Relaxed surfaces of S8Ag9Sr3 (R3m)

Miller indices refer to the conventional cell with roughly a = 4.2 Å, c = 84.0 Å. A slab's termination, or an adsorbate's site, needn't be the most stable one. Unless it was free, the lattice is the bulk crystal's, which may come from another functional.

A (0001) slab (9 Ag, 8 S and 3 Sr atoms), relaxed in r2SCAN with the first 10 atoms held:
20
Lattice="4.2549 0 0 -2.1275 3.6849 0 0 0 40.9978" pbc="T T F"
Ag 0 0 6.727
S 2.127 1.228 7.262
Sr 0 2.457 9.052
S 0 0 10.745
Ag 2.127 1.228 11.699
Ag 0 0 13.416
S 2.127 1.228 14.408
Sr 0 2.457 16.093
S 0 0 17.795
Ag 2.127 1.228 18.774
Ag 0 0 20.489
S 2.127 1.228 21.456
Sr 0 2.457 23.164
S 0 0 24.845
Ag 2.127 1.228 25.842
Ag 0 0 27.649
S 2.127 1.228 28.466
Ag 0 2.457 29.616
Ag 0 0 31.965
S 0 2.457 32.08

A (0001) slab with CO2H added as an adsorbate (27 Ag, 1 C, 1 H, 2 O, 24 S and 9 Sr atoms), relaxed in r2SCAN with the first 30 atoms held:
64
Lattice="0 7.3697 0 -6.3824 3.6849 0 0 0 40.9978" pbc="T T F"
Ag 0 0 6.727
Ag -2.127 3.685 6.727
Ag -4.255 7.37 6.727
S -2.127 1.228 7.262
S -4.255 4.913 7.262
S 0 4.913 7.262
Sr -4.255 2.457 9.052
Sr 0 2.457 9.052
Sr -2.127 6.141 9.052
S 0 0 10.745
S -2.127 3.685 10.745
S -4.255 7.37 10.745
Ag -2.127 1.228 11.699
Ag -4.255 4.913 11.699
Ag 0 4.913 11.699
Ag 0 0 13.416
Ag -2.127 3.685 13.416
Ag -4.255 7.37 13.416
S -2.127 1.228 14.408
S -4.255 4.913 14.408
S 0 4.913 14.408
Sr -4.255 2.457 16.093
Sr 0 2.457 16.093
Sr -2.127 6.141 16.093
S 0 0 17.795
S -2.127 3.685 17.795
S -4.255 7.37 17.795
Ag -2.127 1.228 18.774
Ag -4.255 4.913 18.774
Ag 0 4.913 18.774
Ag -2.127 3.684 20.504
Ag -4.256 7.369 20.504
Ag 0 7.368 20.505
S -2.128 1.228 21.448
S -4.255 4.913 21.448
S 0 4.915 21.449
Sr 0 2.453 23.179
Sr -2.128 6.139 23.184
Sr -4.254 9.824 23.184
S 0 0.004 24.888
S -2.134 3.68 24.862
S -4.248 7.365 24.862
Ag 0 4.792 25.727
Ag -4.224 4.866 25.78
Ag -2.159 8.551 25.78
Ag 0 0.513 27.856
S 0 5.403 28.248
S -2.127 1.775 28.316
S -4.255 5.46 28.316
Ag -2.118 4.217 28.523
Ag -4.265 7.902 28.523
Ag -4.52 4.054 30.236
Ag -1.862 7.739 30.236
Ag 0 5.544 30.722
Ag -2.232 4.08 31.884
Ag -4.151 7.765 31.884
S -4.318 2.834 32.326
S -2.065 6.519 32.326
S 0 2.991 32.355
Ag 0 0.515 32.575
H 0 5.071 33.954
C 0 3.173 34.182
O 0 4.409 34.664
O 0 2.197 34.873

A (0001) slab with CO2H added as an adsorbate (27 Ag, 1 C, 1 H, 2 O, 24 S and 9 Sr atoms), relaxed in r2SCAN with the first 30 atoms held:
64
Lattice="0 7.3697 0 -6.3824 3.6849 0 0 0 40.9978" pbc="T T F"
Ag 0 0 6.727
Ag -2.127 3.685 6.727
Ag -4.255 7.37 6.727
S -2.127 1.228 7.262
S -4.255 4.913 7.262
S 0 4.913 7.262
Sr -4.255 2.457 9.052
Sr 0 2.457 9.052
Sr -2.127 6.141 9.052
S 0 0 10.745
S -2.127 3.685 10.745
S -4.255 7.37 10.745
Ag -2.127 1.228 11.699
Ag -4.255 4.913 11.699
Ag 0 4.913 11.699
Ag 0 0 13.416
Ag -2.127 3.685 13.416
Ag -4.255 7.37 13.416
S -2.127 1.228 14.408
S -4.255 4.913 14.408
S 0 4.913 14.408
Sr -4.255 2.457 16.093
Sr 0 2.457 16.093
Sr -2.127 6.141 16.093
S 0 0 17.795
S -2.127 3.685 17.795
S -4.255 7.37 17.795
Ag -2.127 1.228 18.774
Ag -4.255 4.913 18.774
Ag 0 4.913 18.774
Ag 0 0.004 20.505
Ag -2.127 3.689 20.504
Ag -4.255 7.374 20.504
S -2.127 1.234 21.449
S -4.255 4.919 21.449
S 0 4.92 21.45
Sr -4.254 2.461 23.184
Sr 0 2.46 23.18
Sr -2.128 6.146 23.184
S 0 0.014 24.89
S -2.138 3.686 24.865
S -4.244 7.371 24.865
Ag 0 4.798 25.71
Ag -4.223 4.879 25.79
Ag -2.16 8.564 25.79
Ag 0 0.515 27.848
S 0 5.403 28.218
S -2.12 1.783 28.336
S -4.262 5.468 28.336
Ag -2.12 4.226 28.543
Ag -4.262 7.911 28.543
Ag -4.549 4.045 30.243
Ag -1.833 7.73 30.243
Ag 0 5.506 30.697
Ag -2.177 3.904 31.741
Ag -4.206 7.589 31.741
S -4.295 2.677 32.238
S -2.087 6.362 32.238
S 0 2.799 32.363
Ag 0 0.321 32.67
O 0 3.445 33.976
O 0 1.392 34.969
C 0 2.595 35.004
H 0 3.186 35.929

A (0001) slab with CO2H added as an adsorbate (27 Ag, 1 C, 1 H, 2 O, 24 S and 9 Sr atoms), relaxed in r2SCAN with the first 30 atoms held:
64
Lattice="0 7.3697 0 -6.3824 3.6849 0 0 0 40.9978" pbc="T T F"
S -4.255 2.457 6.417
S 0 2.457 6.417
S -2.127 6.141 6.417
Ag 0 0 6.528
Ag -2.127 3.685 6.528
Ag -4.255 7.37 6.528
Ag -4.255 2.457 8.887
Ag 0 2.457 8.887
Ag -2.127 6.141 8.887
S -2.127 1.228 9.99
S -4.255 4.913 9.99
S 0 4.913 9.99
Ag 0 0 10.911
Ag -2.127 3.685 10.911
Ag -4.255 7.37 10.911
Ag -2.127 1.228 12.643
Ag -4.255 4.913 12.643
Ag 0 4.913 12.643
S 0 0 13.643
S -2.127 3.685 13.643
S -4.255 7.37 13.643
Sr -4.255 2.457 15.339
Sr 0 2.457 15.339
Sr -2.127 6.141 15.339
S -2.127 1.228 17.032
S -4.255 4.913 17.032
S 0 4.913 17.032
Ag 0 0 18.022
Ag -2.127 3.685 18.022
Ag -4.255 7.37 18.022
Ag -4.247 4.905 19.721
Ag -6.374 8.59 19.721
Ag -2.119 8.59 19.721
S -2.118 3.675 20.705
S -4.245 7.36 20.705
S -6.372 11.045 20.705
Sr -6.371 6.131 22.403
Sr -2.116 6.131 22.403
Sr -4.244 9.815 22.404
S -4.242 4.903 24.092
S -6.37 8.585 24.092
S -2.115 8.585 24.092
Ag -2.114 3.67 25.08
Ag -4.24 7.356 25.088
Ag -6.367 11.039 25.08
Ag -4.234 4.906 26.795
Ag -6.359 8.57 26.795
Ag -2.11 8.57 26.795
S -2.117 3.66 27.751
S -4.235 7.359 27.768
S -6.353 11.03 27.751
Sr -0.009 2.425 29.469
Sr -4.234 2.451 29.498
Sr -2.076 6.11 29.468
S -4.233 4.947 31.121
S -0.034 4.854 31.249
S -2.049 8.538 31.246
Ag -4.232 7.387 31.76
Ag -6.32 3.68 32.067
Ag -2.144 3.677 32.066
O -5.372 3.188 34.019
O -3.095 3.171 34.012
C -4.232 3.125 34.532
H -4.23 2.994 35.634

A (0001) slab with CO2H added as an adsorbate (27 Ag, 1 C, 1 H, 2 O, 24 S and 9 Sr atoms), relaxed in r2SCAN with the first 30 atoms held:
64
Lattice="0 7.3697 0 -6.3824 3.6849 0 0 0 40.9978" pbc="T T F"
S -4.255 2.457 6.417
S 0 2.457 6.417
S -2.127 6.141 6.417
Ag 0 0 6.528
Ag -2.127 3.685 6.528
Ag -4.255 7.37 6.528
Ag -4.255 2.457 8.887
Ag 0 2.457 8.887
Ag -2.127 6.141 8.887
S -2.127 1.228 9.99
S -4.255 4.913 9.99
S 0 4.913 9.99
Ag 0 0 10.911
Ag -2.127 3.685 10.911
Ag -4.255 7.37 10.911
Ag -2.127 1.228 12.643
Ag -4.255 4.913 12.643
Ag 0 4.913 12.643
S 0 0 13.643
S -2.127 3.685 13.643
S -4.255 7.37 13.643
Sr -4.255 2.457 15.339
Sr 0 2.457 15.339
Sr -2.127 6.141 15.339
S -2.127 1.228 17.032
S -4.255 4.913 17.032
S 0 4.913 17.032
Ag 0 0 18.022
Ag -2.127 3.685 18.022
Ag -4.255 7.37 18.022
Ag -4.255 4.907 19.723
Ag 0 4.907 19.723
Ag -2.128 8.592 19.723
S -2.127 3.677 20.705
S -4.255 7.362 20.705
S 0 7.362 20.705
Sr 0 2.448 22.408
Sr -2.127 6.133 22.406
Sr -4.255 9.818 22.406
S -4.253 4.903 24.094
S 0 4.905 24.094
S -2.129 8.588 24.094
Ag -2.126 3.675 25.09
Ag -4.257 7.36 25.09
Ag 0 7.361 25.088
Ag -4.246 4.895 26.802
Ag 0 4.905 26.807
Ag -2.136 8.58 26.802
S -2.11 3.662 27.76
S -4.273 7.347 27.76
S 0 7.368 27.756
Sr 0 2.408 29.531
Sr -4.239 2.456 29.469
Sr -2.144 6.141 29.469
S 0 5.01 31.114
S -4.176 4.841 31.248
S -2.207 8.526 31.248
Ag -1.999 3.622 31.932
Ag -4.384 7.306 31.932
Ag 0 7.316 32.088
O 0 2.926 33.407
O 0 0.79 34.126
C 0 2.033 34.292
H 0 2.364 35.349

A (0001) slab (27 Ag, 24 S and 9 Sr atoms), relaxed in r2SCAN with the first 30 atoms held:
60
Lattice="0 7.3697 0 -6.3824 3.6849 0 0 0 40.9978" pbc="T T F"
S -4.255 2.457 6.417
S 0 2.457 6.417
S -2.127 6.141 6.417
Ag 0 0 6.528
Ag -2.127 3.685 6.528
Ag -4.255 7.37 6.528
Ag -4.255 2.457 8.887
Ag 0 2.457 8.887
Ag -2.127 6.141 8.887
S -2.127 1.228 9.99
S -4.255 4.913 9.99
S 0 4.913 9.99
Ag 0 0 10.911
Ag -2.127 3.685 10.911
Ag -4.255 7.37 10.911
Ag -2.127 1.228 12.643
Ag -4.255 4.913 12.643
Ag 0 4.913 12.643
S 0 0 13.643
S -2.127 3.685 13.643
S -4.255 7.37 13.643
Sr -4.255 2.457 15.339
Sr 0 2.457 15.339
Sr -2.127 6.141 15.339
S -2.127 1.228 17.032
S -4.255 4.913 17.032
S 0 4.913 17.032
Ag 0 0 18.022
Ag -2.127 3.685 18.022
Ag -4.255 7.37 18.022
Ag -4.253 4.906 19.709
Ag -6.381 8.591 19.709
Ag -2.126 8.591 19.709
S -2.125 3.676 20.714
S -4.252 7.36 20.714
S -6.38 11.045 20.714
Sr -6.38 6.131 22.393
Sr -2.125 6.131 22.393
Sr -4.252 9.816 22.393
S -4.252 4.901 24.098
S -6.38 8.587 24.098
S -2.125 8.587 24.098
Ag -2.124 3.672 25.068
Ag -4.252 7.356 25.068
Ag -6.379 11.042 25.068
Ag -4.251 4.896 26.775
Ag -6.377 8.581 26.775
Ag -2.124 8.582 26.775
S -2.123 3.668 27.771
S -4.251 7.353 27.771
S -6.378 11.038 27.771
Sr -6.378 6.124 29.452
Sr -2.123 6.124 29.452
Sr -4.25 9.809 29.454
S -4.25 4.895 31.254
S -6.378 8.581 31.253
S -2.123 8.581 31.253
Ag -2.122 3.668 31.785
Ag -4.25 7.353 31.781
Ag -6.378 11.038 31.785
